Relaxed point defects in TlNbO4 (P2/c)

Each is one defect in a periodic cell, named by the atoms that it adds and removes. Nearby atoms may have rearranged, and its site needn't be the most stable one. Unless it was free, the lattice is the bulk crystal's, which may come from another functional.

One O vacancy (Nb16O63Tl16), relaxed in r2SCAN:
95
Lattice="9.9966 -5.8993 -0.0359 -19.9932 0 0.0717 -9.7174 11.7987 -10.4041" pbc="T T T"
O -10.793 11.215 -10.184
O -25.754 11.234 -10.065
O -20.725 11.221 -10.078
O -15.786 11.21 -10.067
O -21.017 8.129 -9.859
O -5.998 8.115 -9.875
O -10.998 8.153 -9.871
O -15.991 8.125 -9.849
Nb -4.747 6.94 -9.107
Nb -19.719 6.969 -9.118
Nb -9.755 6.965 -9.122
Tl -27.211 9.959 -9.085
Tl -22.241 9.995 -9.08
Tl -12.286 10.005 -9.131
Nb -14.785 6.945 -9.015
Tl -17.22 9.912 -8.977
O -18.537 8.142 -8.4
O -8.505 8.153 -8.355
O -23.494 8.143 -8.31
O -13.496 8.138 -8.325
O -18.749 5.285 -8.143
O -8.716 5.353 -8.1
O -3.687 5.355 -8.082
O -13.692 5.317 -8.047
O -15.796 6.447 -7.48
O -20.758 6.468 -7.455
O -10.832 6.491 -7.544
O -5.791 6.461 -7.498
O -1.075 3.591 -7.323
O -11.047 3.652 -7.268
O -16.053 3.655 -7.236
O -5.973 3.659 -7.241
Tl 2.697 1.816 -6.558
Nb -19.849 4.777 -6.608
Tl -12.302 1.835 -6.512
Tl -2.34 1.757 -6.509
Nb -4.798 4.826 -6.499
Nb -14.818 4.854 -6.487
Nb -9.809 4.861 -6.52
Tl -7.709 1.336 -6.174
O -13.566 3.667 -5.721
O -3.469 3.687 -5.731
O -18.512 3.789 -5.742
O -8.582 3.765 -5.718
O -3.792 0.541 -5.468
O 1.189 0.625 -5.536
O -13.718 0.58 -5.426
O -15.904 5.339 -4.866
O -5.851 5.343 -4.918
O -10.923 5.386 -4.94
O -20.582 5.486 -4.934
O -11.11 2.253 -4.653
O -1.092 2.293 -4.697
O -16.117 2.232 -4.636
O -6.038 2.302 -4.562
Nb -14.848 1.065 -3.888
Nb -4.888 1.061 -3.892
Nb 0.121 1.059 -3.94
Tl -12.398 4.148 -3.889
Tl -7.358 4.084 -3.921
Tl -22.368 4.059 -3.822
Tl -17.38 4.064 -3.845
Nb -10.044 1.064 -3.705
O -8.625 2.178 -3.199
O -18.624 2.24 -3.097
O -3.593 2.205 -3.119
O -13.63 2.268 -3.12
O 1.126 -0.576 -2.934
O -8.886 -0.54 -2.852
O -3.876 -0.574 -2.828
O -13.827 -0.55 -2.839
O -0.974 0.556 -2.367
O -15.923 0.579 -2.285
O -5.987 0.561 -2.294
O -11.06 0.629 -2.225
O -1.2 -2.272 -2.106
O -11.171 -2.18 -2.064
O 3.784 -2.205 -2.066
O -6.232 -2.24 -2.042
Tl -7.428 -4.124 -1.288
Tl 2.544 -4.072 -1.343
Tl 7.535 -4.133 -1.333
Nb 0.027 -1.069 -1.347
Nb -14.929 -1.04 -1.255
Nb -5.01 -1.034 -1.275
Tl -2.584 -4.035 -1.243
Nb -9.891 -1.078 -1.228
O 1.278 -2.252 -0.596
O -13.704 -2.252 -0.524
O -8.691 -2.263 -0.501
O -3.769 -2.241 -0.528
O 6.037 -5.358 -0.283
O -8.947 -5.342 -0.298
O 1.041 -5.31 -0.325
O -3.942 -5.371 -0.229
